Relaxed structures from a DFT study of Zn substituting for Ni at the Σ3 (112)[1-10] symmetric tilt grain boundary in CsCl-type NiAl

They can include metastable forms and reference structures, such as a clean host or a free molecule. Learned potentials proposed many of the starting structures, and made any amorphous part.

A bicrystal and its third vector (Al88Ni87Zn), relaxed in r2SCAN:
176
Lattice="8.0999 4.9602 -0.001 -8.0999 4.9602 -0.001 0 -0.0051 25.9827" pbc="T T T"
Al -1.013 0.845 0.001
Ni -5.063 3.331 0.001
Ni -1.013 3.331 0
Ni 3.037 3.331 0
Al -5.063 5.805 0
Al -1.012 5.805 -0.001
Al 3.037 5.806 0.001
Ni -1.012 8.29 -0.001
Al -3.038 2.49 1.305
Al 1.013 2.49 1.304
Ni -7.088 4.936 1.261
Ni -3.038 4.936 1.263
Ni 1.012 4.936 1.262
Ni 5.063 4.936 1.261
Al -3.037 7.45 1.305
Al 1.012 7.45 1.305
Ni -1.013 1.654 2.355
Al -5.063 4.147 2.386
Al -1.013 4.146 2.384
Al 3.038 4.147 2.384
Ni -5.063 6.616 2.353
Ni -1.013 6.614 2.355
Ni 3.036 6.616 2.355
Al -1.012 9.105 2.383
Al 1.012 0.836 3.559
Ni -3.039 3.334 3.583
Ni 1.013 3.334 3.583
Ni 5.063 3.334 3.585
Al -3.039 5.798 3.563
Al 1.012 5.798 3.563
Al 5.061 5.797 3.559
Ni 1.012 8.294 3.584
Al -1.013 2.493 4.719
Al 3.038 2.498 4.728
Ni -5.065 4.983 4.735
Ni -1.014 4.977 4.735
Ni 3.038 4.983 4.736
Ni 7.087 4.977 4.736
Al -1.013 7.453 4.725
Al 3.036 7.458 4.729
Ni 1.011 1.68 5.879
Al -3.04 4.154 5.914
Al 1.013 4.154 5.913
Al 5.059 4.151 5.913
Ni -3.037 6.641 5.887
Ni 1.009 6.641 5.888
Ni 5.062 6.64 5.879
Al 1.015 9.112 5.912
Al -1.014 0.826 7.065
Ni -5.06 3.302 7.101
Ni -1.013 3.289 7.071
Ni 3.033 3.302 7.099
Al -5.063 5.789 7.065
Al -1.014 5.79 7.072
Al 3.036 5.789 7.067
Ni -1.013 8.264 7.085
Ni -7.089 4.962 8.24
Ni -3.037 4.961 8.249
Ni 1.011 4.961 8.247
Ni 5.062 4.962 8.24
Al -3.033 2.484 8.252
Al 1.006 2.485 8.251
Al -3.036 7.445 8.254
Al 1.009 7.445 8.255
Ni -1.014 1.637 9.397
Al -5.064 4.136 9.421
Al -1.013 4.117 9.382
Al 3.037 4.136 9.42
Ni -5.086 6.608 9.391
Ni -1.014 6.585 9.43
Ni 3.059 6.607 9.393
Al -1.013 9.095 9.41
Al 1.012 0.819 10.595
Ni -3.028 3.322 10.643
Ni 1.001 3.322 10.643
Ni 5.05 3.313 10.634
Al -3.09 5.803 10.566
Al 1.063 5.803 10.566
Al 5.061 5.779 10.596
Ni 1.023 8.273 10.634
Al -1.014 2.413 11.68
Al 3.031 2.472 11.683
Ni -5.07 4.987 11.728
Ni 3.044 4.986 11.729
Ni 7.087 4.992 11.724
Al 3.042 7.433 11.684
Al -1.013 7.537 11.677
Zn -1.013 5.017 11.864
Ni 1.011 1.627 12.989
Al -3.125 4.086 13.038
Al 1.098 4.086 13.038
Al 5.058 4.115 12.996
Ni -3.035 6.579 12.979
Ni 1.006 6.579 12.979
Ni 5.06 6.587 12.989
Al 1.015 9.075 12.995
Ni 7.086 4.992 14.249
Al -1.014 2.481 14.297
Al 3.042 2.467 14.308
Ni -5.084 4.991 14.272
Ni -1.014 4.978 14.278
Ni 3.057 4.991 14.273
Al -1.014 7.434 14.297
Al 3.029 7.428 14.308
Al 1.003 0.819 15.387
Ni -3.04 3.304 15.373
Ni 1.011 3.304 15.372
Ni 5.064 3.308 15.351
Al -3.042 5.778 15.382
Al 1.015 5.777 15.382
Al 5.07 5.779 15.387
Ni 1.007 8.269 15.351
Ni -1.014 1.631 16.581
Al -5.068 4.122 16.568
Al -1.014 4.124 16.576
Al 3.041 4.122 16.566
Ni -5.067 6.584 16.584
Ni -1.014 6.588 16.574
Ni 3.038 6.584 16.585
Al -1.014 9.086 16.558
Al -3.039 2.467 17.736
Al 1.011 2.468 17.735
Ni -7.091 4.945 17.741
Ni -3.042 4.945 17.739
Ni 1.015 4.945 17.737
Ni 5.065 4.945 17.741
Al -3.037 7.428 17.725
Al 1.01 7.428 17.725
Al -1.014 0.815 18.916
Ni -5.066 3.282 18.887
Ni -1.013 3.285 18.893
Ni 3.04 3.283 18.886
Al -5.065 5.772 18.915
Al -1.014 5.774 18.912
Al 3.038 5.772 18.916
Ni -1.013 8.246 18.882
Ni 1.011 1.666 20.101
Al -3.039 4.139 20.07
Al 1.012 4.139 20.069
Al 5.063 4.138 20.071
Ni -3.039 6.627 20.095
Ni 1.012 6.627 20.095
Ni 5.061 6.626 20.102
Al 1.01 9.098 20.07
Ni -5.064 4.969 21.246
Ni -1.013 4.97 21.245
Ni 3.037 4.969 21.248
Ni 7.086 4.969 21.247
Al -1.014 2.485 21.258
Al 3.037 2.484 21.255
Al -1.013 7.445 21.253
Al 3.036 7.444 21.255
Al 1.012 0.826 22.422
Ni -3.039 3.324 22.401
Ni 1.013 3.324 22.4
Ni 5.062 3.324 22.401
Al -3.038 5.787 22.42
Al 1.011 5.787 22.42
Al 5.062 5.787 22.422
Ni 1.012 8.284 22.4
Ni -1.013 1.646 23.631
Al -5.064 4.136 23.599
Al -1.013 4.137 23.598
Al 3.037 4.136 23.599
Ni -5.062 6.606 23.628
Ni -1.013 6.606 23.627
Ni 3.037 6.606 23.629
Al -1.013 9.096 23.598
Al -3.039 2.48 24.679
Al 1.013 2.48 24.678
Ni -7.087 4.926 24.723
Ni -3.038 4.926 24.723
Ni 1.012 4.926 24.722
Ni 5.062 4.926 24.723
Al -3.037 7.44 24.678
Al 1.012 7.44 24.678

A bicrystal and its third vector (Al44Ni43Zn), relaxed in r2SCAN:
88
Lattice="4.05 4.9602 -0.0043 -4.05 4.9602 -0.0043 0 -0.0227 26.0097" pbc="T T T"
Ni -1.013 3.324 0.003
Al -1.013 5.798 -0.005
Al 3.037 5.798 -0.001
Ni -1.013 8.283 -0.006
Al 1.012 2.483 1.306
Ni -3.038 4.931 1.264
Ni 1.012 4.931 1.26
Al 1.012 7.444 1.306
Ni -1.013 6.608 2.349
Ni -1.013 1.647 2.358
Al -1.013 4.138 2.389
Al 3.037 4.138 2.384
Ni 1.013 3.325 3.585
Al -3.038 5.789 3.557
Al 1.012 5.789 3.561
Ni 1.012 8.285 3.585
Al -1.013 2.486 4.726
Ni -1.013 4.973 4.732
Ni 3.037 4.97 4.736
Al -1.013 7.448 4.721
Ni 1.014 1.674 5.885
Al -3.037 4.148 5.915
Al 1.012 4.148 5.911
Ni 1.01 6.634 5.885
Ni -1.013 3.292 7.079
Al -1.013 5.789 7.063
Al 3.037 5.785 7.064
Ni -1.013 8.264 7.083
Ni -3.031 4.967 8.247
Ni 1.005 4.967 8.242
Al 1.02 2.488 8.251
Al 1.004 7.448 8.251
Ni -1.013 1.649 9.388
Al -1.013 4.115 9.388
Al 3.037 4.13 9.412
Ni -1.013 6.583 9.425
Al -3.079 5.788 10.561
Al 1.054 5.788 10.565
Ni 0.999 3.31 10.655
Ni 1.026 8.27 10.655
Al -1.013 2.397 11.696
Ni 3.037 4.97 11.738
Al -1.013 7.506 11.68
Zn -1.013 4.989 11.885
Ni 1.018 1.588 12.991
Ni 1.007 6.548 12.991
Al -3.122 4.057 13.067
Al 1.096 4.057 13.063
Al -1.013 2.451 14.323
Ni -1.013 4.944 14.298
Ni 3.037 4.972 14.308
Al -1.013 7.394 14.328
Ni 1.011 3.277 15.395
Al -3.036 5.752 15.409
Al 1.011 5.752 15.413
Ni 1.014 8.237 15.395
Ni -1.013 1.598 16.605
Al -1.013 4.09 16.608
Al 3.037 4.092 16.596
Ni -1.013 6.552 16.604
Al 1.013 2.436 17.76
Ni -3.038 4.915 17.772
Ni 1.013 4.915 17.767
Al 1.012 7.396 17.76
Ni -1.013 3.248 18.922
Al -1.013 5.739 18.939
Al 3.037 5.74 18.941
Ni -1.013 8.212 18.912
Ni 1.012 1.628 20.124
Al -3.037 4.102 20.102
Al 1.012 4.102 20.097
Ni 1.013 6.588 20.124
Al -1.013 2.446 21.287
Ni -1.013 4.932 21.272
Ni 3.037 4.931 21.274
Al -1.013 7.406 21.277
Ni 1.012 3.283 22.426
Al -3.038 5.746 22.443
Al 1.013 5.746 22.447
Ni 1.013 8.243 22.426
Al -1.013 4.095 23.628
Al 3.037 4.095 23.624
Ni -1.013 1.605 23.659
Ni -1.013 6.565 23.651
Al 1.012 2.439 24.703
Ni 1.013 4.886 24.748
Al 1.013 7.399 24.703
Ni -3.038 4.886 24.752
